Relaxed structures: I4/mmm In(101) on Fm-3m LiF(100)

5 cells of In(101) on 6 of LiF(100), with [1-3-1] along [011]; the film is strained by +1.3% and −2.2% in the plane and +1.1% along its normal. The learned potential PET-MAD placed the film on the substrate, for up to three pairs of terminations. DFT then relaxed up to 6 Å on each side of the interface, with the rest of the substrate held and the rest of the film rigid, and the same atoms of each slab alone.

The interface (F54In25Li54), relaxed in r2SCAN+rVV10:
133
Lattice="-5.6093 0 0 -2.8046 -8.4139 0 0 0 43.2" pbc="T T F"
F -7.007 -7.012 6.725
F -4.202 -7.012 6.725
F -7.007 -4.207 6.725
F -4.202 -4.207 6.725
F -4.202 -1.403 6.725
F -1.398 -1.403 6.725
Li -5.608 -5.611 6.807
Li -2.803 -5.611 6.807
Li -5.608 -2.807 6.807
Li -2.803 -2.807 6.807
Li -5.608 -0.002 6.807
Li -2.803 -0.002 6.807
Li -7.007 -7.01 8.741
Li -4.203 -7.01 8.741
Li -7.007 -4.205 8.741
Li -4.203 -4.205 8.741
Li -4.203 -1.401 8.741
Li -1.398 -1.401 8.741
F -5.607 -5.61 8.751
F -2.802 -5.61 8.751
F -5.607 -2.805 8.751
F -2.802 -2.805 8.751
F -5.607 -0.001 8.751
F -2.802 -0.001 8.751
F -7.012 -7.012 10.74
F -4.207 -7.012 10.74
Li -5.609 -5.609 10.74
Li -2.805 -5.609 10.74
F -4.207 -4.207 10.74
F -1.402 -4.207 10.74
Li -5.609 -2.805 10.74
Li -2.805 -2.805 10.74
F -4.207 -1.402 10.74
F -1.402 -1.402 10.74
Li -2.805 0 10.74
Li 0 0 10.74
Li -7.012 -7.012 12.724
Li -4.207 -7.012 12.724
F -5.609 -5.609 12.724
F -2.805 -5.609 12.724
Li -4.207 -4.207 12.724
Li -1.402 -4.207 12.724
F -5.609 -2.805 12.724
F -2.805 -2.805 12.724
Li -4.207 -1.402 12.724
Li -1.402 -1.402 12.724
F -2.805 0 12.724
F 0 0 12.724
F -7.012 -7.012 14.707
F -4.207 -7.012 14.707
Li -5.609 -5.609 14.707
Li -2.805 -5.609 14.707
F -4.207 -4.207 14.707
F -1.402 -4.207 14.707
Li -5.609 -2.805 14.707
Li -2.805 -2.805 14.707
F -4.207 -1.402 14.707
F -1.402 -1.402 14.707
Li -2.805 0 14.707
Li 0 0 14.707
Li -7.012 -7.012 16.69
Li -4.207 -7.012 16.69
F -5.609 -5.609 16.69
F -2.805 -5.609 16.69
Li -4.207 -4.207 16.69
Li -1.402 -4.207 16.69
F -5.609 -2.805 16.69
F -2.805 -2.805 16.69
Li -4.207 -1.402 16.69
Li -1.402 -1.402 16.69
F -2.805 0 16.69
F 0 0 16.69
F -7.011 -7.012 18.677
F -4.206 -7.012 18.677
Li -5.611 -5.609 18.675
Li -2.805 -5.61 18.674
F -4.207 -4.207 18.676
F -1.403 -4.207 18.678
Li -5.611 -2.805 18.674
Li -2.806 -2.804 18.674
F -4.207 -1.402 18.676
F -1.402 -1.402 18.677
Li -2.805 0 18.674
Li -0.001 -0.001 18.674
Li -7.012 -7.012 20.675
Li -4.207 -7.012 20.67
F -5.606 -5.609 20.666
F -2.807 -5.609 20.666
Li -4.208 -4.207 20.666
Li -1.405 -4.207 20.679
F -5.607 -2.804 20.666
F -2.809 -2.804 20.666
Li -4.209 -1.4 20.669
Li -1.405 -1.404 20.677
F -5.608 0 20.666
F -2.805 -0.001 20.665
Li -2.805 -8.413 22.636
Li -5.614 -5.611 22.635
Li -2.802 -5.609 22.636
Li -5.617 -2.805 22.637
Li -2.807 -2.802 22.637
Li -2.804 0 22.638
F -7.01 -7.011 22.672
F -4.206 -7.013 22.682
F -4.208 -4.207 22.691
F -1.403 -4.207 22.666
F -4.207 -1.401 22.685
F -1.402 -1.403 22.671
In -4.285 -7.596 25.874
In -7.09 -5.941 25.893
In -4.288 -4.244 25.852
In -1.479 -2.55 25.895
In -4.285 -0.893 25.871
In -6.489 -7.554 28.583
In -3.687 -5.867 28.578
In -6.491 -4.189 28.58
In -3.687 -2.505 28.578
In -0.88 -0.82 28.584
In -2.767 -7.428 31.277
In -5.572 -5.746 31.277
In -2.767 -4.063 31.277
In -5.572 -2.38 31.277
In -2.767 -0.697 31.277
In -4.649 -7.416 33.939
In -7.453 -5.733 33.939
In -4.649 -4.05 33.939
In -1.844 -2.368 33.939
In -4.649 -0.685 33.939
In -6.538 -7.395 36.659
In -3.734 -5.712 36.659
In -6.538 -4.029 36.659
In -3.734 -2.346 36.659
In -0.929 -0.664 36.659

The strained slab of I4/mmm In(101) alone (In25), relaxed in r2SCAN+rVV10:
25
Lattice="-5.6093 0 0 -2.8046 -8.4139 0 0 0 24" pbc="T T F"
In -4.513 -7.549 6.566
In -7.317 -5.866 6.566
In -4.513 -4.183 6.566
In -1.708 -2.5 6.566
In -4.513 -0.817 6.566
In -6.515 -7.52 9.268
In -3.71 -5.837 9.268
In -6.515 -4.154 9.268
In -3.71 -2.472 9.268
In -0.905 -0.789 9.268
In -2.784 -7.469 11.981
In -5.589 -5.786 11.981
In -2.784 -4.104 11.981
In -5.589 -2.421 11.981
In -2.784 -0.738 11.981
In -4.666 -7.457 14.642
In -7.471 -5.774 14.642
In -4.666 -4.091 14.642
In -1.861 -2.408 14.642
In -4.666 -0.726 14.642
In -6.556 -7.436 17.362
In -3.751 -5.753 17.362
In -6.556 -4.07 17.362
In -3.751 -2.387 17.362
In -0.946 -0.705 17.362
